Relaxed structures: F-43m TiCoSb(110) on Fm-3m GeTe(110)

3 cells of TiCoSb(110) on 3 of GeTe(110), with [1-1-2] along [1-1-2]; the film is strained by +1.8% and +1.8% in the plane and −1.2% along its normal. The learned potential PET-MAD placed the film on the substrate, for up to three pairs of terminations. DFT then relaxed up to 6 Å on each side of the interface, with the rest of the substrate held and the rest of the film rigid, and the same atoms of each slab alone.

The interface (33 Co, 33 Ge, 33 Sb, 33 Te and 33 Ti atoms), relaxed in r2SCAN+rVV10:
165
Lattice="4.2036 5.9447 0 -8.4071 5.9447 0 0 0 57.6" pbc="T T F"
Te 0.003 2.885 6.872
Te -4.201 8.83 6.872
Te 0.002 8.83 6.872
Ge 0.003 0.172 7.166
Ge -4.2 6.117 7.166
Ge 0.003 6.117 7.166
Ge -2.098 3.04 8.759
Ge 2.106 3.04 8.759
Ge -2.098 8.985 8.759
Te -6.303 5.878 9.002
Te -2.099 5.878 9.002
Te 2.104 5.878 9.002
Te 0 2.919 11.203
Te -4.204 8.864 11.203
Te 0 8.864 11.203
Ge 0.002 0.193 11.285
Ge -4.202 6.138 11.285
Ge 0.002 6.138 11.285
Ge -2.102 2.972 13.238
Ge 2.102 2.972 13.238
Te -6.305 5.945 13.238
Te -2.102 5.945 13.238
Te 2.102 5.945 13.238
Ge -2.102 8.917 13.238
Ge 0 0 15.34
Te -4.204 2.972 15.34
Te 0 2.972 15.34
Ge -4.204 5.945 15.34
Ge 0 5.945 15.34
Te -4.204 8.917 15.34
Ge -2.102 2.972 17.442
Ge 2.102 2.972 17.442
Te -6.305 5.945 17.442
Te -2.102 5.945 17.442
Te 2.102 5.945 17.442
Ge -2.102 8.917 17.442
Ge 0 0 19.544
Te -4.204 2.972 19.544
Te 0 2.972 19.544
Ge -4.204 5.945 19.544
Ge 0 5.945 19.544
Te -4.204 8.917 19.544
Ge -2.102 2.972 21.645
Ge 2.102 2.972 21.645
Te -6.305 5.945 21.645
Te -2.102 5.945 21.645
Te 2.102 5.945 21.645
Ge -2.102 8.917 21.645
Te -0.07 2.961 23.734
Ge 4.1 5.804 23.715
Te -4.237 8.917 23.725
Te -0.091 8.925 23.837
Ge -0.084 5.846 23.919
Ge -4.025 5.882 23.909
Ge -6.371 8.746 25.596
Te 2.092 5.915 25.696
Ge -2.167 2.778 25.759
Te -2.089 5.882 25.929
Te -6.263 5.958 25.902
Ge -1.835 8.622 26.056
Te -0.026 3.112 27.736
Te -4.679 8.993 28.021
Ge -8.092 6.284 28.183
Te 0.05 8.559 28.282
Ge -5.304 6.309 28.497
Ge 1.645 5.036 28.579
Ti -4.622 4.545 30.25
Sb -2.009 5.569 30.22
Co 0.162 4.025 30.252
Co -6.894 6.145 30.257
Ti 0.728 6.646 30.342
Ti -6.321 8.507 30.298
Sb -0.728 1.59 30.474
Co -1.273 8.047 30.454
Sb -3.216 9.609 30.482
Sb 1.475 4.587 32.343
Sb -5.494 6.551 32.334
Ti -2.684 7.496 32.341
Co -4.863 9.046 32.31
Ti -1.334 3.64 32.374
Co -3.409 5.062 32.38
Sb 0.096 8.568 32.432
Ti -4.15 11.523 32.415
Co 2.112 7.031 32.466
Sb -0.622 1.623 34.422
Co 0.06 4.08 34.39
Ti -4.84 4.588 34.411
Sb -2.022 5.578 34.424
Co -6.951 6.062 34.385
Ti 0.757 6.549 34.422
Co -1.355 8.043 34.426
Ti -6.24 8.537 34.381
Sb -3.43 9.52 34.392
Ti -1.338 3.588 36.443
Sb 1.477 4.581 36.441
Co -3.451 5.069 36.443
Sb -5.529 6.563 36.441
Co 2.154 7.051 36.443
Ti -2.739 7.552 36.443
Sb 0.076 8.544 36.441
Co -4.852 9.032 36.443
Ti -4.14 11.515 36.443
Sb -0.625 1.609 38.481
Co 0.053 4.078 38.483
Ti -4.841 4.579 38.483
Sb -2.026 5.572 38.481
Co -6.953 6.06 38.483
Ti 0.764 6.561 38.483
Co -1.349 8.042 38.483
Ti -6.242 8.542 38.483
Sb -3.427 9.535 38.481
Ti -1.338 3.588 40.524
Sb 1.477 4.581 40.522
Co -3.451 5.069 40.524
Sb -5.529 6.563 40.522
Co 2.154 7.051 40.524
Ti -2.739 7.552 40.524
Sb 0.076 8.544 40.522
Co -4.852 9.032 40.524
Ti -4.14 11.515 40.524
Sb -0.625 1.609 42.562
Co 0.053 4.078 42.564
Ti -4.841 4.579 42.564
Sb -2.026 5.572 42.562
Co -6.953 6.06 42.564
Ti 0.764 6.561 42.564
Co -1.349 8.042 42.564
Ti -6.242 8.542 42.564
Sb -3.427 9.535 42.562
Ti -1.338 3.588 44.604
Sb 1.477 4.581 44.603
Co -3.451 5.069 44.605
Sb -5.529 6.563 44.603
Co 2.154 7.051 44.605
Ti -2.739 7.552 44.604
Sb 0.076 8.544 44.603
Co -4.852 9.032 44.605
Ti -4.14 11.515 44.604
Co 0.044 4.076 46.604
Ti -4.844 4.578 46.614
Co -6.962 6.057 46.604
Ti 0.76 6.559 46.614
Co -1.357 8.039 46.604
Ti -6.246 8.541 46.614
Sb -0.633 1.607 46.652
Sb -2.034 5.571 46.652
Sb -3.435 9.534 46.652
Sb 1.476 4.583 48.618
Sb -5.53 6.565 48.618
Sb 0.074 8.546 48.618
Ti -1.327 3.592 48.733
Co -3.506 5.052 48.67
Co 2.099 7.033 48.67
Ti -2.729 7.555 48.733
Co -4.907 9.015 48.67
Ti -4.13 11.519 48.733
Co -0.02 4.053 50.509
Ti -4.915 4.556 50.543
Co -7.026 6.034 50.509
Ti 0.69 6.538 50.543
Co -1.421 8.016 50.509
Ti -6.316 8.519 50.543
Sb -0.715 1.577 50.854
Sb -2.116 5.54 50.854
Sb -3.517 9.503 50.854

The strained slab of F-43m TiCoSb(110) alone (33 Co, 33 Sb and 33 Ti atoms), relaxed in r2SCAN+rVV10:
99
Lattice="4.2036 5.9447 0 -8.4071 5.9447 0 0 0 34.56" pbc="T T F"
Sb -0.891 1.508 6.912
Sb -2.292 5.471 6.912
Sb -3.694 9.434 6.912
Co -0.13 4.005 7.294
Ti -5.076 4.485 7.264
Co -7.136 5.986 7.294
Ti 0.528 6.466 7.264
Co -1.531 7.968 7.294
Ti -6.477 8.448 7.264
Ti -1.427 3.546 9.06
Co -3.642 4.995 9.106
Co 1.963 6.976 9.106
Ti -2.828 7.51 9.06
Co -5.043 8.958 9.107
Ti -4.229 11.473 9.06
Sb 1.376 4.538 9.186
Sb -5.63 6.519 9.186
Sb -0.026 8.501 9.186
Sb -0.766 1.552 11.144
Sb -2.167 5.515 11.144
Sb -3.569 9.478 11.144
Co -0.076 4.026 11.185
Ti -4.987 4.517 11.181
Co -7.082 6.007 11.185
Ti 0.618 6.498 11.181
Co -1.477 7.989 11.185
Ti -6.388 8.48 11.181
Ti -1.465 3.535 13.201
Sb 1.35 4.528 13.2
Co -3.578 5.016 13.202
Sb -5.656 6.509 13.2
Co 2.027 6.997 13.202
Ti -2.866 7.498 13.201
Sb -0.051 8.491 13.2
Co -4.979 8.979 13.202
Ti -4.267 11.461 13.201
Sb -0.752 1.555 15.24
Co -0.075 4.025 15.242
Ti -4.968 4.526 15.242
Sb -2.153 5.519 15.24
Co -7.08 6.006 15.242
Ti 0.637 6.507 15.242
Co -1.476 7.988 15.242
Ti -6.369 8.489 15.242
Sb -3.554 9.482 15.24
Ti -1.465 3.535 17.282
Sb 1.35 4.528 17.28
Co -3.578 5.016 17.282
Sb -5.656 6.509 17.28
Co 2.027 6.997 17.282
Ti -2.866 7.498 17.282
Sb -0.051 8.491 17.28
Co -4.979 8.979 17.282
Ti -4.267 11.461 17.282
Sb -0.752 1.555 19.321
Co -0.075 4.025 19.323
Ti -4.968 4.526 19.323
Sb -2.153 5.519 19.321
Co -7.08 6.006 19.323
Ti 0.637 6.507 19.323
Co -1.476 7.988 19.323
Ti -6.369 8.489 19.323
Sb -3.554 9.482 19.321
Ti -1.465 3.535 21.363
Sb 1.35 4.528 21.361
Co -3.578 5.016 21.363
Sb -5.656 6.509 21.361
Co 2.027 6.997 21.363
Ti -2.866 7.498 21.363
Sb -0.051 8.491 21.361
Co -4.979 8.979 21.363
Ti -4.267 11.461 21.363
Sb -0.76 1.554 23.411
Co -0.083 4.022 23.362
Ti -4.972 4.524 23.372
Sb -2.161 5.517 23.411
Co -7.089 6.004 23.362
Ti 0.633 6.506 23.372
Co -1.484 7.985 23.362
Ti -6.373 8.487 23.372
Sb -3.563 9.48 23.411
Sb 1.349 4.529 25.377
Co -3.633 4.998 25.428
Sb -5.657 6.511 25.377
Co 1.972 6.98 25.428
Sb -0.053 8.493 25.377
Co -5.034 8.961 25.428
Ti -1.455 3.539 25.491
Ti -2.856 7.502 25.491
Ti -4.257 11.465 25.491
Co -0.147 3.999 27.268
Ti -5.042 4.502 27.301
Co -7.153 5.981 27.268
Ti 0.563 6.484 27.301
Co -1.548 7.962 27.268
Ti -6.443 8.466 27.301
Sb -0.842 1.523 27.613
Sb -2.243 5.487 27.613
Sb -3.644 9.45 27.613
